Relaxed structures from a DFT study of an adlayer of N(CH3)2 on Al/Rh-terminated RhAl(110)

They can include metastable forms and reference structures, such as a clean host or a free molecule. Learned potentials proposed many of the starting structures, and made any amorphous part.

A slab (Al32C12H36N6Rh32), relaxed in rev-vdW-DF2 with the first 32 atoms held:
118
Lattice="10.3569 0 0 -3.4523 9.7646 0 0 0 25" pbc="T T F"
Rh 0.863 1.221 6
Al 3.452 1.221 6
Rh 6.042 1.221 6
Al 8.631 1.221 6
Al 0 3.662 6
Rh 2.589 3.662 6
Al 5.178 3.662 6
Rh 7.768 3.662 6
Rh -0.863 6.103 6
Al 1.726 6.103 6
Rh 4.315 6.103 6
Al 6.905 6.103 6
Al -1.726 8.544 6
Rh 0.863 8.544 6
Al 3.452 8.544 6
Rh 6.042 8.544 6
Al 0 0 8.114
Rh 2.589 0 8.114
Al 5.178 0 8.114
Rh 7.768 0 8.114
Rh -0.863 2.441 8.114
Al 1.726 2.441 8.114
Rh 4.315 2.441 8.114
Al 6.905 2.441 8.114
Al -1.726 4.882 8.114
Rh 0.863 4.882 8.114
Al 3.452 4.882 8.114
Rh 6.042 4.882 8.114
Rh -2.589 7.324 8.114
Al 0 7.324 8.114
Rh 2.589 7.324 8.114
Al 5.179 7.324 8.114
Rh 0.86 1.218 10.229
Al 3.449 1.229 10.191
Rh 6.038 1.218 10.229
Al 8.628 1.229 10.191
Al -0.001 3.652 10.201
Rh 2.586 3.658 10.225
Al 5.177 3.652 10.201
Rh 7.765 3.658 10.226
Rh -0.905 6.118 10.196
Al 1.746 6.112 10.238
Rh 4.273 6.118 10.196
Al 6.924 6.112 10.238
Al -1.744 8.534 10.237
Rh 0.912 8.531 10.193
Al 3.434 8.534 10.238
Rh 6.09 8.531 10.193
Rh -0.776 9.733 12.149
Rh 4.403 9.732 12.149
Rh 4.315 2.429 12.202
Rh 9.493 2.429 12.202
Rh 0.802 4.908 12.157
Rh 5.98 4.907 12.157
Al 0.013 7.326 12.228
Al 5.192 7.326 12.228
Al -1.718 4.872 12.432
Al 3.46 4.872 12.432
Rh 2.586 7.327 12.435
Rh 7.764 7.327 12.434
Al 0.01 0.023 12.497
Al 5.188 0.023 12.497
Al 1.666 2.444 12.568
Al 6.844 2.444 12.57
H 3.998 2.828 14.089
H 9.176 2.827 14.088
N 3.079 5.704 14.124
N 8.257 5.704 14.124
H -0.924 9.697 14.141
H 4.254 9.699 14.14
H 1.115 4.891 14.25
H 6.291 4.894 14.249
N -2.964 9.011 14.189
N 2.215 9.011 14.189
N 1.924 2.462 14.428
N 7.101 2.466 14.43
H -0.225 6.478 14.636
H 4.954 6.48 14.637
C -1.694 9.291 14.837
C 3.484 9.294 14.837
C 3.277 2.384 14.861
C 8.454 2.385 14.862
C 1.907 5.326 14.893
C 7.084 5.329 14.892
H 0.427 8.153 14.857
H 5.603 8.156 14.857
H 3.639 1.359 15.06
H 8.815 1.36 15.062
C -1.084 6.005 15.111
C 4.094 6.007 15.112
H -1.298 8.378 15.285
H 3.882 8.382 15.287
C 1.312 8.636 15.261
C 6.489 8.638 15.261
H 1.497 6.188 15.433
H 6.674 6.191 15.431
H 0.292 1.639 15.513
H 5.475 1.64 15.525
C 0.993 2.483 15.533
C 6.171 2.489 15.536
H 0.385 3.403 15.562
H 5.557 3.404 15.558
H 2.171 4.571 15.65
H 7.346 4.574 15.65
H -0.729 5.085 15.615
H 4.448 5.088 15.618
H 1.653 0.259 15.653
H 6.83 0.263 15.652
H 3.47 2.981 15.775
H 8.648 2.983 15.776
H -1.474 6.665 15.907
H 3.703 6.668 15.906
H 0.989 9.515 15.856
H 6.168 9.518 15.855
H 1.802 7.947 15.97
H 6.977 7.948 15.971
H 1.527 2.427 16.499
H 6.707 2.443 16.502

A slab (Al32C12H36N6Rh32), relaxed in rev-vdW-DF2 with the first 32 atoms held:
118
Lattice="10.3569 0 0 -3.4523 9.7646 0 0 0 25" pbc="T T F"
Rh 0.863 1.221 6
Al 3.452 1.221 6
Rh 6.042 1.221 6
Al 8.631 1.221 6
Al 0 3.662 6
Rh 2.589 3.662 6
Al 5.178 3.662 6
Rh 7.768 3.662 6
Rh -0.863 6.103 6
Al 1.726 6.103 6
Rh 4.315 6.103 6
Al 6.905 6.103 6
Al -1.726 8.544 6
Rh 0.863 8.544 6
Al 3.452 8.544 6
Rh 6.042 8.544 6
Al 0 0 8.114
Rh 2.589 0 8.114
Al 5.178 0 8.114
Rh 7.768 0 8.114
Rh -0.863 2.441 8.114
Al 1.726 2.441 8.114
Rh 4.315 2.441 8.114
Al 6.905 2.441 8.114
Al -1.726 4.882 8.114
Rh 0.863 4.882 8.114
Al 3.452 4.882 8.114
Rh 6.042 4.882 8.114
Rh -2.589 7.324 8.114
Al 0 7.324 8.114
Rh 2.589 7.324 8.114
Al 5.179 7.324 8.114
Rh 0.855 1.244 10.155
Al 8.633 1.231 10.24
Rh 6.027 1.258 10.204
Rh 2.595 3.643 10.164
Rh 7.778 3.625 10.208
Al 5.171 3.653 10.247
Rh -0.861 6.124 10.168
Rh 4.309 6.13 10.207
Al 6.904 6.108 10.23
Al -1.709 8.543 10.233
Rh 0.865 8.521 10.175
Al 3.446 8.533 10.235
Rh 6.04 8.513 10.205
Al 3.435 1.245 10.253
Al 0.023 3.65 10.257
Al 1.707 6.103 10.255
Al 0.039 0.021 12.214
Rh 2.579 0.027 12.218
Al 5.139 0.008 12.22
Rh 7.755 0.013 12.17
Al -1.688 4.898 12.216
Rh 0.873 4.858 12.245
Al 3.407 4.872 12.249
Rh 6.05 4.883 12.177
Rh -0.768 2.377 12.316
Rh 4.224 2.523 12.326
Rh -2.511 7.279 12.261
Rh 2.521 7.37 12.29
Al 5.213 7.326 12.833
Al 6.96 2.442 12.865
Al 0.011 7.37 12.932
Al 1.701 2.323 13.222
N 3.749 7.244 14.138
N 6.69 7.513 14.128
N 5.48 2.287 14.153
N 8.428 2.693 14.194
H 6.468 9.626 14.284
H 5.761 4.343 14.442
H -1.482 4.781 14.393
H 3.475 9.303 14.397
H 4.989 0.24 14.475
H 3.908 5.171 14.492
H 8.188 0.665 14.68
H 6.974 5.504 14.669
N 0.019 7.461 14.811
C 6.877 8.762 14.833
H 2.167 4.393 14.912
C 5.044 1.198 15.01
C 5.537 3.447 15.038
C 8.89 3.838 14.961
H 0.596 5.482 14.98
C 3.775 6.11 15.04
C 3.471 8.386 14.997
H -2.416 8.929 15
H -0.53 9.465 15.047
N 1.693 2.383 15.131
C 7.109 6.497 15.09
C 8.478 1.598 15.159
H -0.428 3.669 15.276
H -2.184 6.629 15.332
H 4.031 1.411 15.384
H 2.475 8.283 15.46
H 9.491 1.487 15.571
H 4.582 3.603 15.554
H 2.853 6.055 15.629
C 0.323 6.323 15.625
C 2.036 3.656 15.705
C -0.248 8.592 15.653
H 6.314 3.318 15.816
H 4.616 6.19 15.754
H 4.218 8.473 15.814
H 6.35 8.756 15.811
H 5.725 1.064 15.876
H 8.268 3.994 15.868
H 1.134 0.517 15.994
H 7.797 1.795 16.012
H 6.534 6.581 16.036
C 1.475 1.509 16.265
H 2.958 3.608 16.325
H -0.53 6.014 16.273
H 1.161 6.525 16.327
H 0.632 8.865 16.279
H 1.245 4.02 16.395
H -1.064 8.382 16.379
H 2.403 1.396 16.871
H 0.724 1.948 16.957

A slab (Al32C12H36N6Rh32), relaxed in rev-vdW-DF2 with the first 32 atoms held:
118
Lattice="10.3569 0 0 -3.4523 9.7646 0 0 0 25" pbc="T T F"
Rh 0.863 1.221 6
Al 3.452 1.221 6
Rh 6.042 1.221 6
Al 8.631 1.221 6
Al 0 3.662 6
Rh 2.589 3.662 6
Al 5.178 3.662 6
Rh 7.768 3.662 6
Rh -0.863 6.103 6
Al 1.726 6.103 6
Rh 4.315 6.103 6
Al 6.905 6.103 6
Al -1.726 8.544 6
Rh 0.863 8.544 6
Al 3.452 8.544 6
Rh 6.042 8.544 6
Al 0 0 8.114
Rh 2.589 0 8.114
Al 5.178 0 8.114
Rh 7.768 0 8.114
Rh -0.863 2.441 8.114
Al 1.726 2.441 8.114
Rh 4.315 2.441 8.114
Al 6.905 2.441 8.114
Al -1.726 4.882 8.114
Rh 0.863 4.882 8.114
Al 3.452 4.882 8.114
Rh 6.042 4.882 8.114
Rh -2.589 7.324 8.114
Al 0 7.324 8.114
Rh 2.589 7.324 8.114
Al 5.179 7.324 8.114
Al 3.47 1.223 10.216
Rh 6.079 1.205 10.16
Al -0.016 3.659 10.206
Al 5.193 3.657 10.246
Rh 7.732 3.671 10.152
Rh -0.872 6.122 10.15
Al 1.721 6.1 10.203
Rh 4.324 6.1 10.235
Al 6.878 6.109 10.241
Rh 0.875 8.527 10.158
Al 3.478 8.537 10.248
Rh 6.029 8.548 10.233
Al -1.718 8.551 10.202
Rh 0.872 1.242 10.258
Al 8.611 1.224 10.255
Rh 2.581 3.642 10.265
Rh 4.51 2.333 12.219
Rh 9.311 2.571 12.213
Rh 0.692 4.997 12.185
Rh 2.555 7.259 12.201
Rh -2.552 7.388 12.19
Rh -0.692 9.648 12.198
Rh 7.708 0.022 12.322
Al 0.014 0.075 12.344
Rh 6.103 4.851 12.3
Al 8.568 4.934 12.262
Al 1.783 9.722 12.286
Al 3.412 4.794 12.376
Al 1.754 2.405 12.504
Al 5.183 7.329 12.857
Al 0.004 7.321 13.034
Al 6.919 2.442 13.181
N 0.798 1.151 13.872
N 2.599 3.681 13.894
H -0.382 2.915 14.097
H 2.624 0.14 14.244
H 0.767 4.758 14.163
N 5.826 6.027 14.174
H 7.721 7.046 14.199
H 2.669 7.463 14.171
N 4.523 8.578 14.226
H 4.542 2.884 14.27
C -0.192 1.934 14.622
C 1.637 0.319 14.741
C 3.527 2.917 14.741
C 1.675 4.441 14.738
H 9.202 1.441 14.754
C 7.091 6.353 14.815
C 3.247 8.187 14.811
H 3.192 1.898 14.928
H 3.968 5.338 14.854
N -0.008 7.316 14.937
H 7.676 5.451 15.008
H -2.224 9.086 14.961
H 2.608 9.052 14.998
H 6.364 9.217 15.022
N 6.91 2.422 15.084
H 2.123 5.365 15.141
H -0.739 5.357 15.236
C 4.987 5.475 15.221
H 5.302 1.082 15.276
C 5.344 9.016 15.345
H 0.697 9.283 15.26
H 8.524 3.736 15.411
H 0.198 2.212 15.617
H 1.308 3.839 15.583
H 5.386 4.511 15.572
H 1.838 0.825 15.702
H 3.665 3.402 15.719
H 8.385 0.154 15.83
C -0.418 6.235 15.803
H 6.931 6.864 15.786
H 3.391 7.658 15.776
C 0.371 8.399 15.817
C 6.008 1.641 15.9
C 7.78 3.159 15.971
H 4.942 6.157 16.095
H 5.385 8.231 16.126
H 6.543 0.913 16.546
H 0.403 5.922 16.484
H -1.256 6.537 16.466
H 1.194 8.103 16.501
H -0.472 8.702 16.476
H 5.417 2.281 16.594
H 7.221 3.869 16.62
H 8.329 2.483 16.665

A slab (Al32C14H42N7Rh32), relaxed in rev-vdW-DF2 with the first 32 atoms held:
127
Lattice="10.3569 0 0 -3.4523 9.7646 0 0 0 25" pbc="T T F"
Rh 0.863 1.221 6
Al 3.452 1.221 6
Rh 6.042 1.221 6
Al 8.631 1.221 6
Al 0 3.662 6
Rh 2.589 3.662 6
Al 5.178 3.662 6
Rh 7.768 3.662 6
Rh -0.863 6.103 6
Al 1.726 6.103 6
Rh 4.315 6.103 6
Al 6.905 6.103 6
Al -1.726 8.544 6
Rh 0.863 8.544 6
Al 3.452 8.544 6
Rh 6.042 8.544 6
Al 0 0 8.114
Rh 2.589 0 8.114
Al 5.178 0 8.114
Rh 7.768 0 8.114
Rh -0.863 2.441 8.114
Al 1.726 2.441 8.114
Rh 4.315 2.441 8.114
Al 6.905 2.441 8.114
Al -1.726 4.882 8.114
Rh 0.863 4.882 8.114
Al 3.452 4.882 8.114
Rh 6.042 4.882 8.114
Rh -2.589 7.324 8.114
Al 0 7.324 8.114
Rh 2.589 7.324 8.114
Al 5.179 7.324 8.114
Rh 7.737 3.666 10.142
Rh -0.851 6.124 10.138
Rh 0.873 1.242 10.171
Rh 6.072 1.216 10.183
Al 8.602 1.225 10.236
Al 0.019 3.645 10.22
Rh 2.614 3.656 10.244
Al 1.727 6.108 10.224
Rh 4.32 6.108 10.243
Al 6.893 6.11 10.211
Rh 6.034 8.519 10.198
Al -1.696 8.572 10.213
Rh 0.845 8.553 10.191
Al 3.47 1.259 10.271
Al 5.194 3.65 10.291
Al 3.466 8.536 10.252
Al 8.573 4.862 12.145
Al 0.014 0.017 12.201
Rh -0.834 2.405 12.216
Rh 0.709 4.986 12.181
Rh 2.535 7.303 12.223
Rh -2.485 7.356 12.174
Rh 2.614 0.051 12.281
Rh 4.571 2.364 12.346
Rh 6.086 4.914 12.309
Rh 4.309 9.747 12.264
Al 1.772 9.754 12.29
Al 3.337 4.807 12.41
Al 5.254 7.312 12.767
Al 0.014 7.353 13.053
Al 1.371 2.371 13.287
H 3.632 2.08 13.924
Al 6.626 3.056 13.853
H -1.547 9.422 13.959
N 8.528 2.862 14.105
N 2.497 3.951 14.066
N 5.865 6.016 14.171
N 4.85 8.58 14.175
H -0.826 4.742 14.305
H 7.791 6.933 14.253
H 2.87 7.843 14.291
H 7.827 0.942 14.572
C 3.501 3.016 14.587
H 3.885 5.855 14.741
H 4.452 3.486 14.808
C -0.988 3.792 14.838
H 7.721 5.242 14.814
C 7.163 6.178 14.794
H 6.827 9.11 14.762
C 2.074 0.259 14.92
H 9.559 1.251 14.878
C 8.556 1.665 14.948
H 0.001 3.348 14.945
H 1.451 5.621 14.87
C 3.603 8.431 14.893
N 1.248 1.424 14.983
N 0.047 7.442 14.981
H 1.318 9.108 14.981
H 3.143 0.46 15.06
H 3.157 9.407 15.12
C 1.972 4.72 15.222
C 4.875 5.745 15.189
C 5.868 8.813 15.197
H 5.123 1.162 15.391
H 3.157 2.542 15.514
N 6.198 2.932 15.729
H 4.982 4.759 15.655
H -1.195 5.886 15.73
C 0.911 8.368 15.671
H -1.664 9.256 15.67
H 1.291 4.119 15.831
H 7.079 6.524 15.838
H 6.02 7.908 15.79
H -1.368 3.971 15.86
H 2.778 5.013 15.907
H 3.739 7.917 15.86
H 5.558 9.569 15.932
H 8.332 1.901 16.004
H 4.955 6.472 16.016
C -0.544 6.679 16.061
C 5.566 1.731 16.217
H 1.742 7.84 16.179
C 1.054 1.705 16.4
H 0.37 8.905 16.476
H 0.346 2.519 16.596
H 6.287 1.059 16.739
H 7.172 4.59 16.658
H 0.238 6.221 16.707
H -1.134 7.343 16.732
H 0.648 0.803 16.907
H 1.997 1.953 16.939
C 6.703 3.631 16.894
H 4.761 1.948 16.956
H 7.443 3.024 17.468
H 5.876 3.846 17.61

A slab (Al32C14H42N7Rh32), relaxed in rev-vdW-DF2 with the first 32 atoms held:
127
Lattice="10.3569 0 0 -3.4523 9.7646 0 0 0 25" pbc="T T F"
Rh 0.863 1.221 6
Al 3.452 1.221 6
Rh 6.042 1.221 6
Al 8.631 1.221 6
Al 0 3.662 6
Rh 2.589 3.662 6
Al 5.178 3.662 6
Rh 7.768 3.662 6
Rh -0.863 6.103 6
Al 1.726 6.103 6
Rh 4.315 6.103 6
Al 6.905 6.103 6
Al -1.726 8.544 6
Rh 0.863 8.544 6
Al 3.452 8.544 6
Rh 6.042 8.544 6
Al 0 0 8.114
Rh 2.589 0 8.114
Al 5.178 0 8.114
Rh 7.768 0 8.114
Rh -0.863 2.441 8.114
Al 1.726 2.441 8.114
Rh 4.315 2.441 8.114
Al 6.905 2.441 8.114
Al -1.726 4.882 8.114
Rh 0.863 4.882 8.114
Al 3.452 4.882 8.114
Rh 6.042 4.882 8.114
Rh -2.589 7.324 8.114
Al 0 7.324 8.114
Rh 2.589 7.324 8.114
Al 5.179 7.324 8.114
Rh 4.321 6.113 10.092
Rh 0.84 1.232 10.15
Al 3.461 1.191 10.219
Rh 6.054 1.183 10.227
Al 8.637 1.204 10.239
Rh 2.628 3.639 10.164
Al -0.011 3.673 10.188
Al 5.166 3.684 10.24
Rh 7.747 3.702 10.225
Al 1.764 6.111 10.239
Al -1.741 8.545 10.206
Rh 6.035 8.561 10.175
Rh -0.886 6.123 10.271
Al 6.878 6.148 10.253
Rh 0.898 8.511 10.318
Al 3.475 8.537 10.295
Rh 1.015 4.761 12.144
Rh 2.418 0.009 12.183
Rh -0.737 2.382 12.218
Rh 4.3 2.437 12.221
Al 6.889 2.462 12.231
Rh 5.636 5.23 12.243
Al 1.762 2.38 12.284
Rh 3.087 6.995 12.27
Rh 7.514 7.597 12.282
Rh 4.419 9.745 12.303
Al 8.412 4.905 12.386
Al 0.006 7.224 12.479
Al 1.525 9.67 12.621
Al 3.316 4.573 13.14
Al 0.107 0.29 13.434
Al 5.326 7.584 13.458
N 7.428 3.611 13.722
N -0.982 5.971 13.76
N 1.037 8.16 13.915
H -0.867 3.098 13.991
H 2.561 6.614 13.998
N 4.944 1.248 14.097
H -2.294 7.657 14.116
H 7.005 0.787 14.155
H 0.536 4.54 14.15
H 5.922 5.081 14.215
C 8.479 2.991 14.508
C -2.046 6.619 14.517
C 2.26 7.606 14.478
H 3.075 8.33 14.54
H 5.486 3.41 14.61
C 6.332 4.094 14.572
H 7.412 6.016 14.575
C -0.031 5.344 14.672
H -0.65 9.158 14.657
H 2.929 1.444 14.751
H 8.342 1.937 14.752
C 6.165 1.062 14.851
H 1.579 2.99 15.012
N 3.003 4.526 15.002
C 0.208 8.584 15.035
C 3.95 1.651 15.091
H 0.705 6.047 15.065
N 0.428 0.646 15.319
H 4.039 2.725 15.269
H 4.708 9.664 15.345
N 5.543 7.734 15.384
H 6.459 1.928 15.465
H 8.595 3.537 15.454
H -0.54 4.886 15.53
H 4.286 6.077 15.528
H 2.105 7.237 15.508
H 6.04 0.224 15.557
H 6.698 4.27 15.598
H -1.736 6.819 15.552
H -0.147 7.722 15.615
H -0.148 2.664 15.71
C 2.082 3.679 15.698
H 0.775 9.199 15.738
H -2.23 8.511 15.809
C 3.712 5.275 15.993
C 4.862 8.835 16.038
H 4.112 1.155 16.067
C -0.012 1.714 16.206
H 6.392 5.933 16.196
C -2.381 9.49 16.239
H 1.327 4.269 16.255
H 2.58 3.066 16.478
C 6.041 6.918 16.493
H 3.886 8.529 16.479
H 2.046 0.126 16.593
H 4.392 4.631 16.599
H 9.406 1.457 16.742
H 3.018 5.741 16.731
H 5.454 9.225 16.882
H 0.748 1.892 16.989
H 6.864 7.418 17.03
H -2.987 9.355 17.155
H 5.248 6.755 17.25

A slab (Al32C14H42N7Rh32), relaxed in rev-vdW-DF2 with the first 32 atoms held:
127
Lattice="10.3569 0 0 -3.4523 9.7646 0 0 0 25" pbc="T T F"
Rh 0.863 1.221 6
Al 3.452 1.221 6
Rh 6.042 1.221 6
Al 8.631 1.221 6
Al 0 3.662 6
Rh 2.589 3.662 6
Al 5.178 3.662 6
Rh 7.768 3.662 6
Rh -0.863 6.103 6
Al 1.726 6.103 6
Rh 4.315 6.103 6
Al 6.905 6.103 6
Al -1.726 8.544 6
Rh 0.863 8.544 6
Al 3.452 8.544 6
Rh 6.042 8.544 6
Al 0 0 8.114
Rh 2.589 0 8.114
Al 5.178 0 8.114
Rh 7.768 0 8.114
Rh -0.863 2.441 8.114
Al 1.726 2.441 8.114
Rh 4.315 2.441 8.114
Al 6.905 2.441 8.114
Al -1.726 4.882 8.114
Rh 0.863 4.882 8.114
Al 3.452 4.882 8.114
Rh 6.042 4.882 8.114
Rh -2.589 7.324 8.114
Al 0 7.324 8.114
Rh 2.589 7.324 8.114
Al 5.179 7.324 8.114
Rh 6.058 1.214 10.147
Rh -0.878 6.105 10.148
Rh 0.876 8.532 10.143
Rh 0.907 1.209 10.232
Al 3.481 1.193 10.228
Al 8.613 1.202 10.21
Al -0.019 3.681 10.2
Rh 2.561 3.66 10.218
Al 5.179 3.677 10.214
Rh 7.738 3.686 10.156
Al -1.695 8.526 10.241
Al 1.699 6.131 10.252
Rh 4.308 6.138 10.279
Al 6.921 6.098 10.271
Al 3.422 8.547 10.259
Rh 6.044 8.528 10.277
Rh 9.395 2.521 12.126
Rh 4.454 2.332 12.181
Rh 0.551 5.058 12.227
Rh 7.573 0.018 12.282
Al -0.024 0.129 12.296
Al 6.915 2.419 12.303
Al 3.374 4.823 12.27
Rh 6.13 4.836 12.285
Rh -2.431 7.292 12.258
Rh 2.41 7.397 12.295
Rh -0.485 9.548 12.264
Al 1.721 2.417 12.418
Al 5.281 7.232 12.64
Al 8.534 4.74 13.053
Al 5.245 0.248 13.425
Al 0.045 7.315 13.398
N 2.573 3.731 13.738
N 0.933 1.171 13.848
N 4.685 8.557 13.949
H 2.93 0.234 14.023
H 3.21 7.017 14.025
H 0.553 4.378 14.095
H -2.007 8.861 14.073
H 4.463 2.841 14.222
N 5.692 5.946 14.162
H 7.457 7.123 14.23
C 1.815 0.111 14.306
H 1.856 5.597 14.448
C 1.604 4.535 14.48
C 3.417 2.914 14.611
H 6.62 9.02 14.636
H 3.02 1.912 14.717
H 6.982 2.768 14.65
C 3.603 7.887 14.651
H -0.385 2.553 14.763
H 8.886 0.543 14.852
N 8.585 4.155 14.868
H 3.872 5.144 14.851
C 6.803 6.507 14.906
H 2.758 8.514 14.938
C 5.577 9.231 14.885
C 0.398 1.838 15.049
C 4.903 5.27 15.176
N 5.218 0.566 15.347
H 7.294 0.699 15.337
H 7.456 5.743 15.336
N 0.03 7.41 15.341
H 1.906 0.127 15.395
C 7.663 3.193 15.403
H 5.332 4.297 15.438
H 1.539 4.242 15.537
H 1.207 2.365 15.572
H 3.492 3.337 15.623
H 3.974 7.403 15.569
H 2.032 6.754 15.727
H 6.433 7.152 15.722
H 0.006 1.118 15.781
H -0.348 5.414 15.752
H -2.012 7.893 15.774
H 8.221 2.37 15.883
H 5.416 8.895 15.926
C 6.48 0.63 16.046
C -1.01 4.592 16.017
H 4.88 5.857 16.119
H 3.222 0.684 16.154
H 7.036 3.631 16.212
C 1.153 7.138 16.234
C -1.06 7.716 16.265
C 4.266 0.775 16.428
H -0.434 3.756 16.47
H 6.516 1.51 16.714
H 3.201 9.514 16.709
H -1.69 4.931 16.828
H 1.46 8.037 16.797
H 4.404 1.782 16.878
H -0.832 8.601 16.887
H 0.877 6.378 17
H -1.216 6.892 16.986
H 4.442 0.063 17.26

A slab (Al32C14H42N7Rh32), relaxed in rev-vdW-DF2 with the first 32 atoms held:
127
Lattice="10.3569 0 0 -3.4523 9.7646 0 0 0 25" pbc="T T F"
Rh 0.863 1.221 6
Al 3.452 1.221 6
Rh 6.042 1.221 6
Al 8.631 1.221 6
Al 0 3.662 6
Rh 2.589 3.662 6
Al 5.178 3.662 6
Rh 7.768 3.662 6
Rh -0.863 6.103 6
Al 1.726 6.103 6
Rh 4.315 6.103 6
Al 6.905 6.103 6
Al -1.726 8.544 6
Rh 0.863 8.544 6
Al 3.452 8.544 6
Rh 6.042 8.544 6
Al 0 0 8.114
Rh 2.589 0 8.114
Al 5.178 0 8.114
Rh 7.768 0 8.114
Rh -0.863 2.441 8.114
Al 1.726 2.441 8.114
Rh 4.315 2.441 8.114
Al 6.905 2.441 8.114
Al -1.726 4.882 8.114
Rh 0.863 4.882 8.114
Al 3.452 4.882 8.114
Rh 6.042 4.882 8.114
Rh -2.589 7.324 8.114
Al 0 7.324 8.114
Rh 2.589 7.324 8.114
Al 5.179 7.324 8.114
Rh 6.065 1.204 10.141
Rh 0.894 1.218 10.23
Al 3.472 1.192 10.209
Al 8.619 1.206 10.212
Al -0.017 3.685 10.206
Rh 2.565 3.66 10.22
Al 5.188 3.675 10.217
Rh 7.741 3.686 10.151
Rh -0.876 6.106 10.161
Al 1.704 6.128 10.242
Al -1.713 8.513 10.232
Rh 0.871 8.537 10.153
Rh 4.315 6.126 10.271
Al 6.922 6.102 10.271
Al 3.425 8.539 10.259
Rh 6.04 8.525 10.272
Rh 4.449 2.313 12.147
Rh 9.381 2.545 12.139
Rh 0.602 5.047 12.228
Rh -0.611 9.576 12.224
Rh 7.609 0.016 12.264
Al -0.008 0.13 12.31
Al 6.913 2.434 12.29
Al 3.446 4.791 12.281
Rh 6.167 4.852 12.291
Rh -2.465 7.296 12.275
Rh 2.446 7.355 12.282
Al 1.732 2.434 12.424
Al 5.196 7.295 12.67
Al 5.182 0.059 13.132
Al 8.609 4.814 13.092
Al 0.001 7.313 13.392
N 0.887 1.22 13.845
N 2.638 3.71 13.757
H 2.894 0.326 13.98
H 0.597 4.365 14.05
N 4.659 8.618 14.038
N 5.68 6.003 14.122
H 3.107 7.165 14.132
H 7.312 7.374 14.146
H 1.901 5.62 14.332
H -2.002 8.97 14.304
C 1.818 0.233 14.379
H 4.45 2.768 14.362
C 1.653 4.557 14.421
H 6.986 1.387 14.668
H -0.54 2.549 14.684
C 3.419 2.939 14.731
H 6.846 3.394 14.669
H 6.531 9.283 14.708
H 3.842 5.278 14.849
C 6.773 6.648 14.83
C 3.589 7.968 14.776
H 2.969 1.972 14.913
N 5.154 0.46 15.005
H 8.648 0.637 15.033
C 0.295 1.907 15.003
N 8.667 4.368 14.952
C 5.477 9.352 14.985
C 4.889 5.34 15.145
H 2.788 8.638 15.1
H 7.537 5.958 15.201
H 1.999 0.421 15.444
H 5.263 4.341 15.366
N -0.002 7.34 15.357
C 6.29 1.174 15.486
H 1.062 2.517 15.491
C 7.577 3.598 15.459
H 1.579 4.327 15.49
H 3.475 3.457 15.7
H 2.004 6.684 15.739
H 6.385 7.244 15.673
H 3.994 7.446 15.656
H -0.044 1.203 15.774
H -2.011 7.966 15.776
H 7.953 2.655 15.898
H -0.067 5.264 15.911
H 5.967 2.11 15.977
H 5.381 8.941 16.01
H 0.062 9.419 16.023
C -0.849 4.549 16.106
H 4.927 5.897 16.102
C 4.322 0.35 16.176
H 6.843 0.605 16.271
H 7.055 4.121 16.292
C 1.123 7.058 16.253
C -1.117 7.599 16.271
H 3.928 1.335 16.508
H -0.421 3.59 16.465
H -1.405 6.706 16.846
H 1.432 7.943 16.829
H 4.918 0 17.044
H -1.45 4.906 16.968
H 0.857 6.301 17.021
H -0.851 8.349 17.044
